Relaxed structures: P63/mmc Na3P(10-11) on P213 RuSi(100)

2 cells of Na3P(10-11) on 4 of RuSi(100), with [1-210] along [010]; the film is strained by −3.2% and −4.0% in the plane and +3.0% along its normal. The learned potential PET-MAD placed the film on the substrate, for up to three pairs of terminations. DFT then relaxed up to 6 Å on each side of the interface, with the rest of the substrate held and the rest of the film rigid, and the same atoms of each slab alone.

The interface (72 Na, 24 P, 80 Ru and 80 Si atoms), relaxed in r2SCAN+rVV10:
256
Lattice="4.7012 0 0 0 18.8047 0 0 0 60.48" pbc="T T F"
Ru 0.489 2.013 7.43
Ru 0.489 6.714 7.43
Ru 0.489 11.415 7.43
Ru 0.489 16.116 7.43
Si 2.884 2.802 7.461
Si 2.884 7.503 7.461
Si 2.884 12.204 7.461
Si 2.884 16.905 7.461
Si 0.423 4.338 8.157
Si 0.423 9.039 8.157
Si 0.423 13.74 8.157
Si 0.423 18.441 8.157
Ru 2.851 0.481 8.312
Ru 2.851 5.182 8.312
Ru 2.851 9.883 8.312
Ru 2.851 14.585 8.312
Ru 1.84 2.915 9.645
Ru 1.84 7.616 9.645
Ru 1.84 12.317 9.645
Ru 1.84 17.018 9.645
Si 4.277 1.938 9.651
Si 4.277 6.639 9.651
Si 4.277 11.34 9.651
Si 4.277 16.041 9.651
Si 1.954 0.434 10.525
Si 1.954 5.135 10.525
Si 1.954 9.836 10.525
Si 1.954 14.537 10.525
Ru 4.151 4.15 10.664
Ru 4.151 8.851 10.664
Ru 4.151 13.552 10.664
Ru 4.151 18.253 10.664
Ru 0.548 1.786 11.883
Ru 0.548 6.488 11.883
Ru 0.548 11.189 11.883
Ru 0.548 15.89 11.883
Si 2.766 2.766 12.036
Si 2.766 7.467 12.036
Si 2.766 12.168 12.036
Si 2.766 16.869 12.036
Si 0.413 4.288 12.856
Si 0.413 8.99 12.856
Si 0.413 13.691 12.856
Si 0.413 18.392 12.856
Ru 2.915 0.565 13.008
Ru 2.915 5.266 13.008
Ru 2.915 9.967 13.008
Ru 2.915 14.668 13.008
Ru 1.786 2.915 14.229
Ru 1.786 7.617 14.229
Ru 1.786 12.318 14.229
Ru 1.786 17.019 14.229
Si 4.288 1.938 14.381
Si 4.288 6.639 14.381
Si 4.288 11.34 14.381
Si 4.288 16.041 14.381
Si 1.938 0.413 15.206
Si 1.938 5.114 15.206
Si 1.938 9.815 15.206
Si 1.938 14.516 15.206
Ru 4.136 4.136 15.358
Ru 4.136 8.838 15.358
Ru 4.136 13.539 15.358
Ru 4.136 18.24 15.358
Ru 0.565 1.786 16.579
Ru 0.565 6.487 16.579
Ru 0.565 11.188 16.579
Ru 0.565 15.889 16.579
Si 2.763 2.763 16.731
Si 2.763 7.465 16.731
Si 2.763 12.166 16.731
Si 2.763 16.867 16.731
Si 0.413 4.288 17.557
Si 0.413 8.99 17.557
Si 0.413 13.691 17.557
Si 0.413 18.392 17.557
Ru 2.915 0.565 17.709
Ru 2.915 5.266 17.709
Ru 2.915 9.967 17.709
Ru 2.915 14.668 17.709
Ru 1.786 2.915 18.93
Ru 1.786 7.617 18.93
Ru 1.786 12.318 18.93
Ru 1.786 17.019 18.93
Si 4.288 1.938 19.082
Si 4.288 6.639 19.082
Si 4.288 11.34 19.082
Si 4.288 16.041 19.082
Si 1.938 0.413 19.907
Si 1.938 5.114 19.907
Si 1.938 9.815 19.907
Si 1.938 14.516 19.907
Ru 4.136 4.136 20.06
Ru 4.136 8.838 20.06
Ru 4.136 13.539 20.06
Ru 4.136 18.24 20.06
Ru 0.565 1.786 21.281
Ru 0.565 6.487 21.281
Ru 0.565 11.188 21.281
Ru 0.565 15.889 21.281
Si 2.763 2.763 21.433
Si 2.763 7.465 21.433
Si 2.763 12.166 21.433
Si 2.763 16.867 21.433
Si 0.413 4.288 22.258
Si 0.413 8.99 22.258
Si 0.413 13.691 22.258
Si 0.413 18.392 22.258
Ru 2.915 0.565 22.41
Ru 2.915 5.266 22.41
Ru 2.915 9.967 22.41
Ru 2.915 14.668 22.41
Ru 1.786 2.915 23.631
Ru 1.786 7.617 23.631
Ru 1.786 12.318 23.631
Ru 1.786 17.019 23.631
Si 4.288 1.938 23.783
Si 4.288 6.639 23.783
Si 4.288 11.34 23.783
Si 4.288 16.041 23.783
Si 1.922 0.416 24.613
Si 1.942 5.115 24.616
Si 1.942 9.811 24.613
Si 1.924 14.514 24.614
Ru 4.155 4.141 24.745
Ru 4.131 13.532 24.743
Ru 4.139 18.235 24.748
Ru 4.151 8.838 24.757
Ru 0.523 1.808 25.975
Ru 0.574 6.511 25.977
Ru 0.559 11.188 25.955
Ru 0.521 15.882 25.968
Si 2.744 2.8 26.12
Si 2.77 7.492 26.124
Si 2.731 12.195 26.121
Si 2.719 16.878 26.119
Ru 2.825 0.555 26.981
Si 0.457 4.311 27.004
Ru 2.925 5.277 27.009
Si 0.466 9.022 27.027
Ru 2.923 9.995 27.03
Si 0.361 13.677 26.972
Ru 2.855 14.649 27.033
Si 0.364 18.383 27.008
Ru 1.854 2.854 28.339
Ru 1.882 7.533 28.35
Ru 1.729 12.254 28.313
Ru 1.763 16.887 28.333
Si 4.301 1.948 28.393
Si 4.298 6.701 28.459
Si 4.21 16.058 28.476
Si 4.165 11.431 28.588
Si 1.693 0.435 29.091
Si 2.007 5.176 29.224
Si 1.982 9.839 29.193
Si 1.644 14.548 29.168
Ru 4.07 18.467 29.301
Ru 4.286 4.321 29.36
Ru 4.354 9.13 29.369
Ru 3.957 13.701 29.55
Na 3.39 1.992 31.05
P 1.048 3.845 31.145
Na 0.44 6.58 31.121
Na 1.06 11.96 31.127
Na 3.489 16.072 31.156
Na 2.76 7.94 31.316
Na 1.258 17.609 31.34
P 3.558 13.47 31.924
Na 3.224 10.677 32.077
P 0.574 8.976 32.502
Na 1.108 1.379 32.745
Na 3.285 4.619 32.714
P 3.568 18.426 32.684
Na 1.171 14.274 33.082
Na 0.937 6.681 34.158
Na 3.474 15.957 34.179
Na 3.284 8.588 34.585
Na 1.09 17.843 34.648
Na 0.951 10.545 34.906
Na 3.434 13.121 34.985
Na 3.408 0.971 35.136
Na 0.999 3.841 35.194
P 3.334 5.697 35.606
P 1.06 15.164 35.781
P 1.026 1.365 36.588
P 3.377 10.767 36.588
Na 3.376 3.228 37.149
Na 1.023 6.332 37.136
Na 1.026 12.63 37.149
Na 3.374 15.734 37.136
Na 3.375 8.217 37.813
Na 1.024 17.62 37.813
Na 3.374 0.662 38.497
Na 1.024 10.064 38.497
Na 1.026 2.542 39.176
Na 3.373 5.652 39.156
Na 3.376 11.944 39.176
Na 1.022 15.054 39.156
P 1.024 7.515 39.724
P 3.374 16.917 39.724
P 3.377 3.16 40.519
P 1.026 12.562 40.519
Na 1.026 5.023 41.08
Na 3.374 8.127 41.067
Na 3.376 14.425 41.08
Na 1.023 17.529 41.067
Na 3.375 0.61 41.744
Na 1.024 10.012 41.744
Na 1.024 2.457 42.428
Na 3.374 11.859 42.428
Na 3.376 4.337 43.107
Na 1.022 7.446 43.087
Na 1.026 13.739 43.107
Na 3.373 16.849 43.087
P 3.374 9.31 43.655
P 1.024 18.712 43.655
P 1.026 4.955 44.449
P 3.377 14.357 44.449
Na 3.374 0.519 44.998
Na 3.376 6.818 45.011
Na 1.023 9.921 44.998
Na 1.026 16.22 45.011
Na 1.024 2.405 45.674
Na 3.375 11.807 45.674
Na 3.374 4.252 46.358
Na 1.024 13.654 46.358
Na 1.026 6.132 47.038
Na 3.373 9.241 47.018
Na 3.376 15.534 47.038
Na 1.022 18.644 47.018
P 3.374 1.703 47.586
P 1.024 11.105 47.586
P 3.376 6.701 48.315
P 1.025 16.103 48.315
Na 1.023 2.353 48.904
Na 1.026 8.593 48.924
Na 3.374 11.755 48.904
Na 3.376 17.996 48.924
Na 3.376 4.235 49.722
Na 1.025 13.637 49.722
Na 1.026 6.044 50.134
Na 3.376 15.446 50.134
Na 3.37 1.562 50.755
Na 1.019 10.965 50.755
Na 3.38 7.826 50.925
Na 1.029 17.228 50.925
P 1.024 3.536 51.587
P 3.374 12.938 51.587
P 1.028 8.588 52.069
P 3.378 17.991 52.069
Na 1.025 0.55 52.94
Na 3.376 9.953 52.94
Na 3.374 3.368 53.053
Na 1.023 12.77 53.053
Na 1.025 6.112 53.166
Na 3.375 15.515 53.166

The strained slab of P63/mmc Na3P(10-11) alone (72 Na and 24 P atoms), relaxed in r2SCAN+rVV10:
96
Lattice="4.7012 0 0 0 18.8047 0 0 0 35.84" pbc="T T F"
Na 1.012 6.362 6.845
Na 3.381 15.759 6.834
Na 3.361 9.107 6.96
Na 1.016 18.527 6.962
Na 3.364 2.527 7.056
Na 1.021 11.925 7.058
P 1.014 3.884 7.944
P 3.371 13.287 7.944
P 1.014 8.935 8.422
P 3.367 18.333 8.418
Na 3.367 4.648 9.094
Na 1.022 14.034 9.1
Na 1.017 1.508 9.274
Na 3.376 10.908 9.265
Na 1.011 6.421 9.876
Na 3.368 15.813 9.861
Na 1.017 17.619 10.244
Na 3.36 8.231 10.272
Na 3.365 0.665 11.126
Na 1.012 3.882 11.083
Na 1.018 10.088 11.12
Na 3.365 13.284 11.087
P 3.362 5.785 11.696
P 1.013 15.184 11.694
P 1.015 1.376 12.429
P 3.366 10.778 12.429
Na 3.365 3.239 12.99
Na 1.012 6.343 12.977
Na 1.015 12.641 12.99
Na 3.363 15.745 12.977
Na 3.364 8.228 13.654
Na 1.013 17.631 13.654
Na 3.363 0.673 14.338
Na 1.013 10.075 14.338
Na 1.015 2.553 15.017
Na 3.362 5.662 14.997
Na 3.365 11.955 15.017
Na 1.012 15.065 14.997
P 1.013 7.526 15.565
P 3.363 16.928 15.565
P 3.366 3.171 16.36
P 1.015 12.573 16.36
Na 1.015 5.034 16.921
Na 3.363 8.137 16.908
Na 3.365 14.436 16.921
Na 1.012 17.54 16.908
Na 3.364 0.621 17.584
Na 1.013 10.023 17.584
Na 1.013 2.468 18.268
Na 3.363 11.87 18.268
Na 3.365 4.348 18.948
Na 1.012 7.457 18.928
Na 1.015 13.75 18.948
Na 3.362 16.86 18.928
P 3.363 9.321 19.496
P 1.013 18.723 19.496
P 1.015 4.966 20.29
P 3.366 14.368 20.29
Na 3.363 0.53 20.838
Na 1.012 9.932 20.838
Na 3.365 6.829 20.852
Na 1.015 16.231 20.852
Na 1.013 2.416 21.515
Na 3.364 11.818 21.515
Na 3.363 4.263 22.199
Na 1.013 13.665 22.199
Na 1.015 6.143 22.878
Na 3.362 9.252 22.858
Na 3.365 15.545 22.878
Na 1.012 18.654 22.858
P 3.363 1.713 23.426
P 1.013 11.116 23.426
P 3.365 6.711 24.156
P 1.014 16.114 24.156
Na 1.012 2.364 24.745
Na 3.363 11.766 24.745
Na 1.015 8.604 24.765
Na 3.365 18.006 24.765
Na 3.365 4.246 25.562
Na 1.014 13.648 25.562
Na 1.015 6.055 25.975
Na 3.365 15.457 25.975
Na 3.359 1.573 26.596
Na 1.008 10.976 26.596
Na 3.369 7.837 26.766
Na 1.018 17.239 26.766
P 1.013 3.547 27.427
P 3.363 12.949 27.427
P 1.017 8.599 27.91
P 3.368 18.001 27.91
Na 1.014 0.561 28.781
Na 3.365 9.963 28.781
Na 3.363 3.378 28.894
Na 1.012 12.781 28.894
Na 1.014 6.123 29.006
Na 3.365 15.525 29.006

The interface (72 Na, 24 P, 80 Ru and 80 Si atoms), relaxed in r2SCAN+rVV10:
256
Lattice="4.7012 0 0 0 18.8047 0 0 0 60.48" pbc="T T F"
Ru 0.489 2.013 7.038
Ru 0.489 6.714 7.038
Ru 0.489 11.415 7.038
Ru 0.489 16.116 7.038
Si 2.884 2.802 7.069
Si 2.884 7.503 7.069
Si 2.884 12.204 7.069
Si 2.884 16.905 7.069
Si 0.423 4.338 7.765
Si 0.423 9.039 7.765
Si 0.423 13.74 7.765
Si 0.423 18.441 7.765
Ru 2.851 0.481 7.92
Ru 2.851 5.182 7.92
Ru 2.851 9.883 7.92
Ru 2.851 14.585 7.92
Si 4.277 1.938 9.259
Ru 1.84 2.915 9.253
Si 4.277 6.639 9.259
Ru 1.84 7.616 9.253
Si 4.277 11.34 9.259
Ru 1.84 12.317 9.253
Si 4.277 16.041 9.259
Ru 1.84 17.018 9.253
Si 1.954 0.434 10.133
Si 1.954 5.135 10.133
Si 1.954 9.836 10.133
Si 1.954 14.537 10.133
Ru 4.151 4.15 10.272
Ru 4.151 8.851 10.272
Ru 4.151 13.552 10.272
Ru 4.151 18.253 10.272
Ru 0.548 1.786 11.491
Ru 0.548 6.488 11.491
Ru 0.548 11.189 11.491
Ru 0.548 15.89 11.491
Si 2.766 2.766 11.644
Si 2.766 7.467 11.644
Si 2.766 12.168 11.644
Si 2.766 16.869 11.644
Si 0.413 4.288 12.464
Si 0.413 8.99 12.464
Si 0.413 13.691 12.464
Si 0.413 18.392 12.464
Ru 2.915 0.565 12.616
Ru 2.915 5.266 12.616
Ru 2.915 9.967 12.616
Ru 2.915 14.668 12.616
Ru 1.786 2.915 13.837
Ru 1.786 7.617 13.837
Ru 1.786 12.318 13.837
Ru 1.786 17.019 13.837
Si 4.288 1.938 13.989
Si 4.288 6.639 13.989
Si 4.288 11.34 13.989
Si 4.288 16.041 13.989
Si 1.938 0.413 14.814
Si 1.938 5.114 14.814
Si 1.938 9.815 14.814
Si 1.938 14.516 14.814
Ru 4.136 4.136 14.966
Ru 4.136 8.838 14.966
Ru 4.136 13.539 14.966
Ru 4.136 18.24 14.966
Ru 0.565 1.786 16.187
Ru 0.565 6.487 16.187
Ru 0.565 11.188 16.187
Ru 0.565 15.889 16.187
Si 2.763 2.763 16.339
Si 2.763 7.465 16.339
Si 2.763 12.166 16.339
Si 2.763 16.867 16.339
Si 0.413 4.288 17.165
Si 0.413 8.99 17.165
Si 0.413 13.691 17.165
Si 0.413 18.392 17.165
Ru 2.915 0.565 17.317
Ru 2.915 5.266 17.317
Ru 2.915 9.967 17.317
Ru 2.915 14.668 17.317
Ru 1.786 2.915 18.538
Ru 1.786 7.617 18.538
Ru 1.786 12.318 18.538
Ru 1.786 17.019 18.538
Si 4.288 1.938 18.69
Si 4.288 6.639 18.69
Si 4.288 11.34 18.69
Si 4.288 16.041 18.69
Si 1.938 0.413 19.516
Si 1.938 5.114 19.516
Si 1.938 9.815 19.516
Si 1.938 14.516 19.516
Ru 4.136 4.136 19.668
Ru 4.136 8.838 19.668
Ru 4.136 13.539 19.668
Ru 4.136 18.24 19.668
Ru 0.565 1.786 20.889
Ru 0.565 6.487 20.889
Ru 0.565 11.188 20.889
Ru 0.565 15.889 20.889
Si 2.763 2.763 21.041
Si 2.763 7.465 21.041
Si 2.763 12.166 21.041
Si 2.763 16.867 21.041
Si 0.413 4.288 21.866
Si 0.413 8.99 21.866
Si 0.413 13.691 21.866
Si 0.413 18.392 21.866
Ru 2.915 0.565 22.018
Ru 2.915 5.266 22.018
Ru 2.915 9.967 22.018
Ru 2.915 14.668 22.018
Ru 1.786 2.915 23.239
Ru 1.786 7.617 23.239
Ru 1.786 12.318 23.239
Ru 1.786 17.019 23.239
Si 4.288 1.938 23.391
Si 4.288 6.639 23.391
Si 4.288 11.34 23.391
Si 4.288 16.041 23.391
Si 1.934 0.409 24.228
Si 1.949 5.111 24.224
Si 1.927 9.814 24.225
Si 1.935 14.517 24.222
Ru 4.153 4.136 24.342
Ru 4.139 13.538 24.339
Ru 4.143 8.83 24.366
Ru 4.146 18.233 24.359
Ru 0.553 1.799 25.574
Ru 0.585 6.48 25.576
Ru 0.533 11.198 25.567
Ru 0.562 15.882 25.574
Si 2.766 2.785 25.723
Si 2.736 12.2 25.728
Si 2.751 16.887 25.748
Si 2.764 7.487 25.755
Ru 2.873 0.57 26.614
Si 0.46 4.273 26.568
Ru 2.96 5.258 26.639
Si 0.422 8.999 26.612
Ru 2.849 9.992 26.611
Si 0.408 13.674 26.556
Ru 2.916 14.655 26.643
Si 0.436 18.4 26.599
Ru 1.832 2.851 27.917
Ru 1.75 12.259 27.92
Ru 1.826 7.469 27.96
Ru 1.787 16.871 27.955
Si 4.294 1.963 28.198
Si 4.286 6.604 28.185
Si 4.205 11.389 28.221
Si 4.213 16.013 28.202
Si 1.764 9.829 28.739
Si 1.75 14.529 28.737
Si 1.795 0.419 28.755
Si 1.889 5.125 28.759
Ru 4.178 9.007 28.825
Ru 4.208 18.407 28.835
Ru 4.237 4.31 29.215
Ru 4.026 13.716 29.247
Na 2.059 2.784 30.765
Na 1.587 12.21 30.762
Na 3.019 6.782 30.897
Na 0.834 16.177 30.919
P 4.516 4.253 31.52
Na 0.741 9.222 31.499
Na 3.131 18.691 31.504
P 3.849 13.688 31.566
P 3.076 8.576 33.031
P 0.803 17.997 33.035
Na 0.604 6.751 33.228
Na 3.26 16.194 33.238
Na 1.114 13.652 33.499
Na 2.75 4.224 33.562
Na 0.425 1.889 33.729
Na 3.42 11.293 33.712
Na 0.863 9.386 34.8
Na 3.022 18.788 34.819
Na 3.128 7.489 35.546
Na 0.768 16.885 35.546
Na 3.211 13.738 35.723
Na 0.686 4.332 35.766
P 3.079 2.63 35.985
P 0.819 12.034 35.962
P 0.773 6.902 36.884
P 3.123 16.304 36.884
Na 0.77 1.935 37.432
Na 3.123 5.039 37.446
Na 3.121 11.338 37.432
Na 0.772 14.441 37.446
Na 3.122 0.05 38.109
Na 0.771 9.452 38.109
Na 3.121 7.605 38.793
Na 0.77 17.008 38.793
Na 3.12 2.616 39.452
Na 0.772 5.725 39.472
Na 0.769 12.018 39.452
Na 3.123 15.127 39.472
P 0.77 0.752 40.021
P 3.121 10.154 40.021
P 3.123 5.107 40.815
P 0.773 14.509 40.815
Na 3.121 0.141 41.363
Na 0.772 3.244 41.376
Na 0.77 9.543 41.363
Na 3.123 12.646 41.376
Na 3.122 7.657 42.04
Na 0.771 17.059 42.04
Na 0.77 5.81 42.724
Na 3.121 15.213 42.724
Na 0.769 0.821 43.383
Na 3.123 3.93 43.403
Na 3.12 10.223 43.383
Na 0.772 13.332 43.403
P 0.77 8.36 43.951
P 3.121 17.762 43.951
P 0.773 3.312 44.745
P 3.123 12.715 44.745
Na 3.123 1.449 45.307
Na 3.121 7.748 45.294
Na 0.772 10.851 45.307
Na 0.77 17.15 45.294
Na 0.771 5.862 45.97
Na 3.122 15.265 45.97
Na 3.121 4.015 46.654
Na 0.77 13.418 46.654
Na 0.772 2.135 47.334
Na 0.769 8.428 47.314
Na 3.123 11.537 47.334
Na 3.12 17.831 47.314
P 3.121 6.565 47.882
P 0.77 15.967 47.882
P 3.123 1.48 48.643
P 0.772 10.883 48.643
Na 0.77 5.842 49.131
Na 3.122 9.167 49.073
Na 3.121 15.244 49.131
Na 0.772 18.57 49.073
Na 3.124 3.971 49.926
Na 0.774 13.374 49.926
Na 0.772 2.118 51.026
Na 0.775 9.336 51.037
Na 3.122 11.521 51.026
Na 3.125 18.738 51.037
Na 3.121 6.661 51.137
Na 0.771 16.063 51.137
P 0.767 4.835 51.759
P 3.117 14.237 51.759
P 3.124 9.091 52.678
P 0.773 18.493 52.678
Na 3.118 4.335 53.161
Na 0.768 13.737 53.161
Na 0.774 7.203 53.298
Na 3.125 16.605 53.298
Na 3.127 0.761 53.917
Na 0.777 10.164 53.917

The strained slab of P63/mmc Na3P(10-11) alone (72 Na and 24 P atoms), relaxed in r2SCAN+rVV10:
96
Lattice="4.7012 0 0 0 18.8047 0 0 0 38.4" pbc="T T F"
Na 3.249 3.326 7.664
Na 0.904 12.726 7.669
Na 3.249 6.295 8.283
Na 0.899 15.692 8.28
Na 0.889 9.152 8.424
Na 3.247 18.55 8.42
P 0.897 4.404 8.905
P 3.25 13.805 8.906
P 3.24 8.659 9.827
P 0.896 18.059 9.825
Na 3.253 4.159 10.547
Na 0.898 6.832 10.452
Na 3.249 16.231 10.454
Na 0.9 1.975 10.559
Na 3.248 11.375 10.559
Na 0.899 13.558 10.553
Na 3.253 0.12 11.65
Na 0.894 9.521 11.656
Na 0.898 4.332 12.505
Na 3.246 7.659 12.456
Na 3.247 13.733 12.506
Na 0.896 17.057 12.455
P 3.245 2.61 12.939
P 0.895 12.012 12.941
P 0.897 6.928 13.703
P 3.248 16.331 13.703
Na 0.894 1.962 14.251
Na 3.247 5.065 14.264
Na 3.245 11.364 14.251
Na 0.897 14.467 14.264
Na 3.246 0.076 14.928
Na 0.895 9.478 14.928
Na 3.245 7.631 15.612
Na 0.895 17.034 15.612
Na 3.244 2.642 16.271
Na 0.897 5.751 16.291
Na 0.894 12.044 16.271
Na 3.247 15.153 16.291
P 0.895 0.778 16.839
P 3.245 10.181 16.839
P 3.248 5.133 17.634
P 0.897 14.536 17.634
Na 3.245 0.167 18.182
Na 0.897 3.27 18.195
Na 0.894 9.569 18.182
Na 3.247 12.672 18.195
Na 3.246 7.683 18.858
Na 0.895 17.086 18.858
Na 0.895 5.836 19.542
Na 3.245 15.239 19.542
Na 0.894 0.847 20.202
Na 3.247 3.956 20.222
Na 3.244 10.249 20.202
Na 0.897 13.358 20.222
P 0.895 8.386 20.77
P 3.245 17.788 20.77
P 0.897 3.338 21.564
P 3.248 12.741 21.564
Na 3.247 1.475 22.125
Na 3.245 7.774 22.112
Na 0.897 10.878 22.125
Na 0.894 17.176 22.112
Na 0.895 5.888 22.789
Na 3.246 15.291 22.789
Na 3.245 4.042 23.473
Na 0.895 13.444 23.473
Na 0.894 8.454 24.132
Na 3.244 17.857 24.132
Na 0.897 2.161 24.152
Na 3.247 11.564 24.152
P 3.245 6.591 24.7
P 0.895 15.993 24.7
P 3.247 1.506 25.461
P 0.896 10.909 25.461
Na 0.895 5.868 25.95
Na 3.247 9.193 25.892
Na 3.245 15.27 25.95
Na 0.896 18.596 25.892
Na 3.249 3.997 26.744
Na 0.898 13.4 26.744
Na 0.896 2.144 27.844
Na 3.247 11.547 27.844
Na 0.899 9.362 27.856
Na 3.25 18.765 27.856
Na 3.246 6.687 27.956
Na 0.895 16.089 27.956
P 0.891 4.861 28.578
P 3.242 14.264 28.578
P 3.248 9.117 29.496
P 0.897 18.519 29.496
Na 3.243 4.361 29.98
Na 0.892 13.763 29.98
Na 0.899 7.229 30.117
Na 3.249 16.631 30.117
Na 3.252 0.788 30.736
Na 0.901 10.19 30.736
